Relaxed structures: I4/mmm In(101) on Fm-3m Rh2P(100)

5 cells of In(101) on 3 of Rh2P(100), with [1-3-1] along [001]; the film is strained by −0.7% and −4.2% in the plane and +4.1% along its normal. The learned potential PET-MAD placed the film on the substrate, for up to three pairs of terminations. DFT then relaxed up to 6 Å on each side of the interface, with the rest of the substrate held and the rest of the film rigid, and the same atoms of each slab alone.

The interface (In25P15Rh30), relaxed in r2SCAN+rVV10:
70
Lattice="3.8877 3.8877 0 -7.7754 3.8877 0 0 0 40.32" pbc="T T F"
P -1.943 1.945 7.449
P 1.945 1.945 7.449
P -1.943 5.833 7.449
Rh -3.886 1.944 8.658
Rh 0.001 1.944 8.658
Rh -5.83 3.889 8.657
Rh -1.942 3.889 8.657
Rh 1.946 3.889 8.657
Rh -3.886 5.831 8.658
P 0.001 0 10.043
P -3.887 3.888 10.043
P 0.001 3.888 10.043
Rh 0 1.943 11.405
Rh -5.832 3.887 11.405
Rh -1.944 3.887 11.405
Rh 1.943 3.887 11.405
Rh -3.888 5.83 11.405
Rh 0 5.83 11.405
P -1.944 1.944 12.768
P 1.944 1.944 12.768
P -1.944 5.832 12.768
Rh -3.888 1.944 14.142
Rh 0 1.944 14.142
Rh -5.832 3.888 14.142
Rh -1.944 3.888 14.142
Rh 1.944 3.888 14.142
Rh -3.888 5.832 14.142
P -3.887 3.888 15.525
P -0.002 3.894 15.523
P -3.883 7.772 15.523
Rh -3.888 1.949 16.895
Rh 0.002 1.946 16.858
Rh -5.829 3.887 16.891
Rh -1.944 3.891 16.891
Rh 1.946 3.89 16.855
Rh -3.884 5.829 16.895
P -1.951 1.958 18.27
P -5.819 5.823 18.269
P -1.942 5.832 18.287
Rh 0.003 1.947 19.543
Rh 1.946 3.891 19.54
Rh -5.846 3.888 19.628
Rh -1.926 3.891 19.63
Rh 0.002 5.811 19.635
Rh -3.887 5.857 19.634
In -0.212 0.217 21.54
In 0.215 3.682 21.539
In -1.941 5.839 21.675
In -2.741 2.752 21.9
In -5.042 5.045 21.897
In -0.41 0.368 24.516
In 0.365 3.484 24.516
In -1.972 5.812 24.605
In -2.722 2.682 24.762
In -5.091 5.04 24.761
In 1.023 1.71 27.369
In -4.419 3.266 27.369
In -1.309 4.043 27.369
In 1.801 4.821 27.369
In -3.642 6.376 27.369
In -0.77 2.213 30.135
In 2.34 2.99 30.135
In -6.213 3.768 30.135
In -3.103 4.545 30.135
In 0.007 5.323 30.135
In -0.228 0.4 32.91
In -2.56 2.733 32.91
In 0.55 3.51 32.91
In -4.893 5.065 32.91
In -1.783 5.843 32.91

The strained slab of I4/mmm In(101) alone (In25), relaxed in r2SCAN+rVV10:
25
Lattice="3.8877 3.8877 0 -7.7754 3.8877 0 0 0 25.6" pbc="T T F"
In -0.918 2.155 7.297
In 2.19 2.934 7.291
In -6.362 3.709 7.292
In -3.252 4.486 7.282
In -0.142 5.266 7.284
In -0.369 0.384 10.027
In -2.707 2.718 10.021
In 0.408 3.496 10.025
In -5.037 5.049 10.021
In -1.927 5.824 10.022
In 0.946 1.658 12.796
In -4.497 3.213 12.796
In -1.387 3.991 12.796
In 1.723 4.769 12.796
In -3.72 6.324 12.796
In -0.848 2.16 15.562
In 2.262 2.938 15.562
In -6.291 3.716 15.562
In -3.181 4.493 15.562
In -0.07 5.271 15.562
In -0.306 0.348 18.337
In -2.638 2.68 18.337
In 0.472 3.458 18.337
In -4.971 5.013 18.337
In -1.861 5.791 18.337
